Relaxed structures from a DFT study of the step SiH4(g) → SiH3* + H* (at two neighbouring top atoms (bare Si and bare Si)) on otherwise H-covered Si(111)

They can include metastable forms, forms that only their symmetry keeps from distorting, and reference structures, such as a clean host or a free molecule. Many lattices were held, and may come from another functional. Learned potentials proposed many of the starting structures, and made any amorphous part.

A slab (20 H and 73 Si atoms), relaxed in r2SCAN+rVV10 with the first 27 atoms held:
93
Lattice="11.5311 0 0 -5.7655 9.9862 0 0 0 25" pbc="T T F"
H 0 0 4.75
H 3.844 0 4.75
H 7.687 0 4.75
H -1.922 3.329 4.75
H 1.922 3.329 4.75
H 5.765 3.329 4.75
H -3.844 6.657 4.75
H 0 6.657 4.75
H 3.844 6.657 4.75
Si 0 0 6.24
Si 3.844 0 6.24
Si 7.687 0 6.24
Si -1.922 3.329 6.24
Si 1.922 3.329 6.24
Si 5.765 3.329 6.24
Si -3.844 6.657 6.24
Si 0 6.657 6.24
Si 3.844 6.657 6.24
Si 0 2.219 7.025
Si 3.844 2.219 7.025
Si 7.687 2.219 7.025
Si -1.922 5.548 7.025
Si 1.922 5.548 7.025
Si 5.766 5.548 7.025
Si -3.844 8.877 7.025
Si 0 8.877 7.025
Si 3.844 8.877 7.025
Si 0 2.219 9.374
Si 3.844 2.219 9.373
Si 7.688 2.219 9.373
Si -1.921 5.547 9.373
Si 1.922 5.548 9.374
Si 5.766 5.547 9.373
Si -3.843 8.876 9.372
Si 0.001 8.877 9.373
Si 3.844 8.877 9.373
Si 1.923 1.109 10.156
Si 5.767 1.109 10.158
Si 9.61 1.109 10.158
Si 0.001 4.438 10.159
Si 3.844 4.438 10.159
Si 7.688 4.437 10.158
Si -1.921 7.766 10.156
Si 1.923 7.767 10.159
Si 5.767 7.767 10.156
Si 1.923 1.108 12.507
Si 5.767 1.109 12.51
Si 9.61 1.109 12.51
Si 0.001 4.437 12.511
Si 3.845 4.437 12.51
Si 7.689 4.437 12.51
Si -1.921 7.766 12.507
Si 1.923 7.766 12.51
Si 5.767 7.766 12.507
Si -1.92 3.328 13.297
Si 1.924 3.326 13.294
Si 5.767 3.328 13.296
Si -3.842 6.656 13.291
Si 0.001 6.657 13.294
Si 3.847 6.657 13.293
Si -5.764 9.985 13.291
Si -1.92 9.985 13.291
Si 1.923 9.985 13.296
Si -1.919 3.328 15.649
Si 1.924 3.33 15.645
Si 5.768 3.327 15.648
Si -3.841 6.656 15.641
Si 0.004 6.655 15.645
Si 3.845 6.655 15.643
Si -5.762 9.984 15.64
Si -1.92 9.984 15.641
Si 1.924 9.984 15.647
Si 0.004 2.216 16.406
Si 3.846 2.216 16.406
Si 7.69 2.217 16.408
Si -1.92 5.548 16.407
Si 1.925 5.547 16.419
Si 5.769 5.547 16.406
Si -3.841 8.875 16.402
Si 0.002 8.875 16.407
Si 3.848 8.875 16.405
H 0.004 2.205 17.901
H 3.847 2.207 17.901
H 7.69 2.217 17.904
H -1.928 5.552 17.902
H 5.775 5.552 17.901
H -3.841 8.875 17.898
H -0.005 8.879 17.902
H 3.855 8.879 17.9
Si 1.931 5.539 18.759
H 3.13 4.823 19.263
H 0.715 4.855 19.27
H 1.952 6.93 19.28

A slab (20 H and 73 Si atoms), relaxed in rev-vdW-DF2 with the first 27 atoms held:
93
Lattice="11.5311 0 0 -5.7655 9.9862 0 0 0 25" pbc="T T F"
H 0 0 4.75
H 3.844 0 4.75
H 7.687 0 4.75
H -1.922 3.329 4.75
H 1.922 3.329 4.75
H 5.765 3.329 4.75
H -3.844 6.657 4.75
H 0 6.657 4.75
H 3.844 6.657 4.75
Si 0 0 6.24
Si 3.844 0 6.24
Si 7.687 0 6.24
Si -1.922 3.329 6.24
Si 1.922 3.329 6.24
Si 5.765 3.329 6.24
Si -3.844 6.657 6.24
Si 0 6.657 6.24
Si 3.844 6.657 6.24
Si 0 2.219 7.025
Si 3.844 2.219 7.025
Si 7.687 2.219 7.025
Si -1.922 5.548 7.025
Si 1.922 5.548 7.025
Si 5.766 5.548 7.025
Si -3.844 8.877 7.025
Si 0 8.877 7.025
Si 3.844 8.877 7.025
Si 0 2.219 9.382
Si 3.844 2.219 9.382
Si 7.688 2.219 9.382
Si -1.921 5.547 9.382
Si 1.922 5.548 9.382
Si 5.766 5.547 9.382
Si -3.843 8.876 9.38
Si 0.001 8.877 9.382
Si 3.844 8.877 9.382
Si 1.923 1.108 10.174
Si 5.767 1.109 10.177
Si 9.61 1.109 10.177
Si 0.001 4.437 10.177
Si 3.845 4.438 10.176
Si 7.688 4.437 10.177
Si -1.921 7.766 10.174
Si 1.923 7.767 10.177
Si 5.767 7.767 10.173
Si 1.924 1.107 12.533
Si 5.768 1.109 12.537
Si 9.611 1.109 12.537
Si 0.002 4.436 12.537
Si 3.846 4.437 12.537
Si 7.689 4.436 12.538
Si -1.92 7.766 12.533
Si 1.924 7.766 12.537
Si 5.768 7.766 12.532
Si -1.919 3.327 13.334
Si 1.924 3.325 13.329
Si 5.768 3.327 13.334
Si -3.841 6.656 13.328
Si 0.001 6.657 13.328
Si 3.848 6.657 13.328
Si -5.762 9.984 13.327
Si -1.92 9.984 13.328
Si 1.924 9.985 13.334
Si -1.918 3.327 15.694
Si 1.925 3.328 15.687
Si 5.768 3.327 15.694
Si -3.841 6.657 15.687
Si 0.004 6.655 15.686
Si 3.846 6.655 15.686
Si -5.761 9.984 15.685
Si -1.92 9.984 15.687
Si 1.925 9.984 15.694
Si 0.005 2.215 16.461
Si 3.846 2.216 16.462
Si 7.691 2.217 16.465
Si -1.919 5.548 16.461
Si 1.925 5.546 16.468
Si 5.769 5.548 16.462
Si -3.84 8.875 16.46
Si 0.002 8.874 16.461
Si 3.85 8.875 16.461
H 0.006 2.207 17.969
H 3.845 2.208 17.97
H 7.691 2.217 17.973
H -1.925 5.552 17.97
H 5.775 5.553 17.97
H -3.841 8.875 17.969
H -0.004 8.876 17.97
H 3.857 8.877 17.97
Si 1.928 5.54 18.818
H 0.703 4.848 19.33
H 3.14 4.82 19.324
H 1.946 6.944 19.336

A slab (20 H and 73 Si atoms), relaxed in PBEsol with the first 27 atoms held:
93
Lattice="11.5311 0 0 -5.7655 9.9862 0 0 0 25" pbc="T T F"
H 0 0 4.75
H 3.844 0 4.75
H 7.687 0 4.75
H -1.922 3.329 4.75
H 1.922 3.329 4.75
H 5.765 3.329 4.75
H -3.844 6.657 4.75
H 0 6.657 4.75
H 3.844 6.657 4.75
Si 0 0 6.24
Si 3.844 0 6.24
Si 7.687 0 6.24
Si -1.922 3.329 6.24
Si 1.922 3.329 6.24
Si 5.765 3.329 6.24
Si -3.844 6.657 6.24
Si 0 6.657 6.24
Si 3.844 6.657 6.24
Si 0 2.219 7.025
Si 3.844 2.219 7.025
Si 7.687 2.219 7.025
Si -1.922 5.548 7.025
Si 1.922 5.548 7.025
Si 5.766 5.548 7.025
Si -3.844 8.877 7.025
Si 0 8.877 7.025
Si 3.844 8.877 7.025
Si 0 2.219 9.373
Si 3.844 2.219 9.373
Si 7.688 2.219 9.373
Si -1.921 5.547 9.373
Si 1.922 5.548 9.373
Si 5.766 5.547 9.373
Si -3.843 8.876 9.372
Si 0.001 8.876 9.373
Si 3.844 8.877 9.373
Si 1.923 1.109 10.157
Si 5.767 1.109 10.158
Si 9.61 1.109 10.158
Si 0.001 4.437 10.159
Si 3.844 4.438 10.158
Si 7.689 4.437 10.158
Si -1.921 7.766 10.157
Si 1.923 7.766 10.159
Si 5.767 7.766 10.157
Si 1.924 1.108 12.509
Si 5.768 1.109 12.511
Si 9.61 1.109 12.511
Si 0.002 4.437 12.511
Si 3.845 4.437 12.511
Si 7.689 4.437 12.511
Si -1.92 7.766 12.509
Si 1.923 7.766 12.511
Si 5.767 7.766 12.509
Si -1.919 3.328 13.298
Si 1.924 3.326 13.296
Si 5.768 3.328 13.297
Si -3.841 6.656 13.295
Si 0.001 6.656 13.296
Si 3.846 6.656 13.295
Si -5.763 9.984 13.293
Si -1.919 9.985 13.295
Si 1.924 9.985 13.297
Si -1.919 3.327 15.649
Si 1.925 3.33 15.646
Si 5.768 3.327 15.648
Si -3.84 6.656 15.645
Si 0.005 6.654 15.646
Si 3.845 6.654 15.646
Si -5.762 9.984 15.642
Si -1.919 9.984 15.645
Si 1.925 9.984 15.648
Si 0.004 2.216 16.407
Si 3.846 2.217 16.408
Si 7.691 2.217 16.409
Si -1.918 5.547 16.409
Si 1.925 5.546 16.424
Si 5.769 5.546 16.408
Si -3.841 8.875 16.406
Si 0.003 8.874 16.409
Si 3.849 8.874 16.407
H 0.004 2.21 17.916
H 3.848 2.212 17.917
H 7.691 2.217 17.918
H -1.922 5.548 17.918
H 5.773 5.548 17.917
H -3.841 8.875 17.914
H 0 8.876 17.918
H 3.853 8.877 17.915
Si 1.93 5.539 18.766
H 0.703 4.848 19.282
H 3.141 4.817 19.276
H 1.949 6.944 19.289
